Relaxed structures: amorphous Si82Mg12Al6 oxide

A learned potential made each cell by melting and quenching, and DFT then relaxed it at 0 K.

A cell of the glass, with its volume free (Al2Mg4O65Si29), relaxed in r2SCAN+rVV10:
100
Lattice="11.2426 0 0 0 11.2426 0 0 0 11.2426" pbc="T T T"
O 0.38 1.279 0.072
O 5.863 8.61 0.253
Si 10.764 9.276 0.43
O 7.517 6.432 0.491
Si 4.238 8.825 0.469
O 5.403 2.903 0.563
O 3.879 10.39 0.739
O 9.837 10.585 0.722
O 3.592 4.766 0.949
Si 11.051 6.449 0.87
O 9.967 5.326 1.016
O 0.964 9.683 1.076
Si 10.567 0.733 1.161
O 10.346 7.882 1.173
Si 9.679 3.653 1.271
Si 4.912 4.016 1.634
O 9.553 1.879 1.71
O 8.132 4.004 1.713
O 3.674 7.954 1.697
Si 7.476 5.506 1.8
O 5.894 5.237 1.958
O 0.952 5.968 2.03
Mg 2.962 6.247 2.088
Si 3.938 10.806 2.324
O 3.749 1.153 2.484
O 0.159 0.383 2.603
O 10.817 3.663 2.629
Si 1.006 10.167 2.627
O 8.006 6.422 3.019
O 4.65 3.415 3.094
O 5.076 10.035 3.08
O 2.529 10.228 3.107
Si 0.28 5.012 3.276
O 0.177 9.086 3.482
Mg 10.264 1.912 3.631
Mg 4.106 8.484 3.606
Si 4.135 2.04 3.789
O 3.701 6.44 3.792
O 10.424 5.938 3.95
O 1.369 4.616 4.336
Si 8.973 6.521 4.296
O 5.265 1.281 4.649
O 2.927 2.444 4.743
O 9.27 8.072 4.723
Si 10.636 8.939 4.892
O 9.289 2.032 5.184
Si 4.219 6.463 5.291
O 8.321 5.568 5.443
O 5.826 6.255 5.374
O 10.424 10.488 5.371
Al 2.419 3.901 5.492
O 4.047 8.068 5.583
O 0.389 8.202 5.939
Si 5.607 0.528 6.043
O 3.523 5.215 6.112
O 5.17 10.2 6.093
O 7.17 0.8 6.307
Si 7.011 5.873 6.355
Si 8.542 1.633 6.526
O 0.714 1.15 6.592
Si 10.799 0 6.788
O 2.541 9.544 6.782
Si 4.153 9.197 6.993
O 4.785 1.306 7.24
O 2.15 3.342 7.182
Si 1.152 8.907 7.2
O 6.406 4.648 7.304
O 7.569 7.036 7.338
O 9.475 0.62 7.421
O 8.341 2.93 7.502
O 0.174 10.089 7.732
Si 1.475 1.967 7.788
Mg 3.783 4.427 7.891
O 4.389 7.772 7.905
Si 7.456 3.918 8.381
O 1.265 7.795 8.384
O 4.3 10.199 8.407
Si 4.128 0.537 8.538
O 2.582 1.072 8.56
O 10.031 6.997 8.589
Si 8.433 6.768 8.687
O 0.327 2.359 8.873
O 8.259 5.173 9.033
O 3.154 5.801 9.304
Si 4.095 7.153 9.356
Si 0.055 7.556 9.421
O 6.662 3.105 9.513
O 4.089 3.513 9.615
O 7.822 7.839 9.74
O 4.932 1.076 9.862
O 5.508 6.556 9.967
O 10.876 8.961 10.113
Si 5.303 2.598 10.217
O 3.489 8.236 10.385
Si 0.288 2.687 10.453
Al 2.953 4.511 10.551
O 0.53 6.568 10.652
O 1.47 3.71 10.797
Si 6.659 7.397 10.784
O 10.106 3.28 10.957

A cell of the glass, with its volume free (Al2Mg5O66Si29), relaxed in r2SCAN+rVV10:
102
Lattice="11.4986 0 0 0 11.4986 0 0 0 11.4986" pbc="T T T"
Mg 3.259 1.933 0.234
O 11.176 8.074 0.212
O 5.415 4.192 0.3
Si 10.444 6.623 0.344
O 1.576 9.875 0.405
O 8.514 0.89 0.518
Mg 6.897 1.813 0.494
Si 3.15 9.865 0.712
O 10.481 10.534 0.724
O 8.875 6.93 0.822
Si 7.76 8.094 0.833
O 6.24 7.535 0.902
O 5.088 1.23 1.004
O 3.724 8.402 1.037
Si 0.115 9.416 0.994
O 11.088 5.673 1.417
O 2.51 2.52 1.819
Si 5.279 4.754 1.799
Si 4.889 7.595 1.807
O 4.372 6.061 1.864
O 3.509 10.859 1.931
O 7.916 9.085 2.113
Si 4.749 0.335 2.335
O 6.837 4.964 2.294
O 0.33 9.187 2.582
O 7.631 2.457 2.809
O 4.702 3.671 2.81
O 6.046 10.96 2.777
Si 3.426 2.687 3.089
Mg 10.534 5.884 3.161
Si 7.431 10.189 3.173
O 8.565 11.359 3.179
O 5.18 8.127 3.283
Si 7.493 4.007 3.397
O 4.186 1.289 3.532
Si 8.548 1.364 3.674
O 9.06 4.487 3.69
O 10.022 2.047 3.887
O 10.436 7.482 4.09
Si 11.359 8.76 4.08
O 0.003 4.301 4.169
O 2.617 3.385 4.319
Si 10.116 3.519 4.552
O 7.269 9.458 4.635
Al 6.067 8.103 4.738
O 6.72 4.014 4.802
O 10.652 10.087 4.763
O 1.199 8.518 5.034
Si 1.374 3.995 5.08
O 7.899 1.401 5.155
O 6.715 6.597 5.289
O 1.683 5.371 5.844
Si 6.519 5.158 5.948
O 0.634 0.421 6.059
O 0.748 2.949 6.114
O 9.697 3.606 6.094
O 5.372 8.824 6.199
Si 10.981 10.786 6.175
Si 8.242 0.879 6.636
O 5.049 4.978 6.626
Si 1.369 8.689 6.635
O 9.599 -0.001 6.683
Mg 7.098 9.717 6.712
O 2.867 9.244 6.949
Si 1.073 1.648 7.006
O 7.598 4.788 7.117
O 6.993 0.082 7.224
O 0.159 9.661 7.157
O 2.61 1.719 7.444
Si 8.765 3.726 7.424
Si 1.521 5.737 7.425
Si 4.302 8.662 7.397
O 1.331 7.323 7.494
O 8.199 2.188 7.654
O 4.351 7.149 7.937
Si 4.401 5.548 8.002
O 0.235 5.104 8.12
O 2.844 5.114 8.153
O 0.128 1.661 8.333
O 7.866 9.149 8.324
O 4.842 9.528 8.63
O 9.508 4.092 8.782
Mg 6.666 1.183 8.851
O 4.638 0.646 9.03
Al 3.248 1.709 9.019
O 5.297 4.982 9.234
Si 10.874 4.695 9.426
Si 7.929 9.88 9.707
Si 4.954 10.698 9.692
Si 0.402 1.933 9.924
O 9.147 10.941 9.907
O 6.562 10.903 9.992
O 6.544 2.644 10.137
O 3.923 2.952 10.081
O 1.948 1.445 10.222
O 0.207 3.529 10.191
Si 5.342 3.724 10.255
O 10.489 5.94 10.353
O 10.879 1.149 10.833
O 3.95 10.457 10.913
O 7.909 8.904 10.972
Si 9.707 0.135 11.299

A cell of the glass, with its volume free (Al2Mg4O65Si29), relaxed in r2SCAN+rVV10:
100
Lattice="11.4168 0 0 0 11.4168 0 0 0 11.4168" pbc="T T T"
Si 1.845 5.341 0.242
O 9.47 5.574 0.279
O 9.712 2.945 0.498
O 10.987 8.563 0.575
O 0.461 4.642 0.686
O 8.284 0.649 0.795
Si 8.258 2.26 0.759
Si 4.286 0.437 0.899
Si 10.298 4.391 1.001
O 10.687 11.147 1.082
O 5.263 6.898 1.177
O 2.694 6.214 1.282
O 5.393 1.371 1.64
Si 9.301 11.27 1.792
O 3.389 11.21 2.035
Si 0.131 8.607 2.082
O 1.434 9.546 2.129
O 7.622 2.745 2.161
Si 4.028 6.488 2.178
O 8.506 9.972 2.432
O 0.462 7.019 2.482
O 10.351 4.168 2.623
Si 6.392 1.886 2.815
O 4.425 5.04 2.762
Si 2.136 10.774 2.965
O 9.544 0.888 3.141
O 3.711 7.575 3.341
O 1.242 0.595 3.364
Mg 11.282 1.812 3.406
O 10.608 9.001 3.372
O 7.032 0.737 3.777
O 5.683 2.922 3.776
Si 9.106 9.348 3.845
Si 0.754 6.518 4.003
Si 5.003 4.321 4.075
O 1.764 5.228 4.131
Si 10.114 4.481 4.207
O 2.809 9.988 4.228
Si 8.504 0.629 4.465
O 8.54 4.566 4.473
Si 2.96 8.427 4.548
O 10.791 5.9 4.626
O 6.041 5.402 4.714
O 8.453 8.137 4.698
O 1.477 7.738 4.778
O 10.801 3.141 4.884
O 8.929 10.557 4.913
O 3.791 3.838 5.022
Si 2.546 4.724 5.471
Si 7.418 5.113 5.506
O 8.832 1.588 5.67
O 3.766 8.368 5.947
O 3.152 5.948 6.299
Si 8.455 7.874 6.336
Al 10.218 2.32 6.414
O 8.057 6.289 6.386
O 1.584 3.872 6.471
O 7.031 3.926 6.531
O 9.913 8.17 7.014
Si 3.779 7.212 7.086
O 11.361 1.304 7.275
O 7.432 8.633 7.294
O 9.481 3.448 7.529
O 5.216 7.034 7.722
Si 7.919 3.467 7.776
Si 1.508 4.288 8.038
O 0.769 5.724 8.125
O 2.748 7.511 8.329
O 2.506 1.35 8.547
Si 0.854 1.583 8.547
O 7.156 2.172 8.463
Al 6.24 8.238 8.463
O 3.032 4.454 8.58
Si 10.109 8.456 8.625
O 0.698 3.18 8.897
Si 1.364 7.005 8.926
O 0.32 8.207 8.98
O 5.427 9.672 8.985
O 7.451 4.433 9.143
O 9.851 9.866 9.288
O 9.476 7.195 9.469
Si 6.585 3.07 9.689
O 4.998 3.211 9.799
O 2.966 10.409 9.842
O 0.775 0.572 9.935
Si 3.87 4.352 9.945
Si 2.486 0.519 9.966
O 6.574 7.346 10.141
Mg 8.132 6.052 10.152
Si 4.441 9.794 10.217
O 4.606 5.718 10.331
O 1.339 6.436 10.508
O 4.14 8.3 10.784
Mg 10.94 10.342 10.785
Mg 10.708 6.987 10.987
Si 5.179 7.084 10.974
O 7.177 2.721 11.1
O 2.76 4.123 11.106
O 3.261 1.189 11.231
O 5.042 10.739 11.41
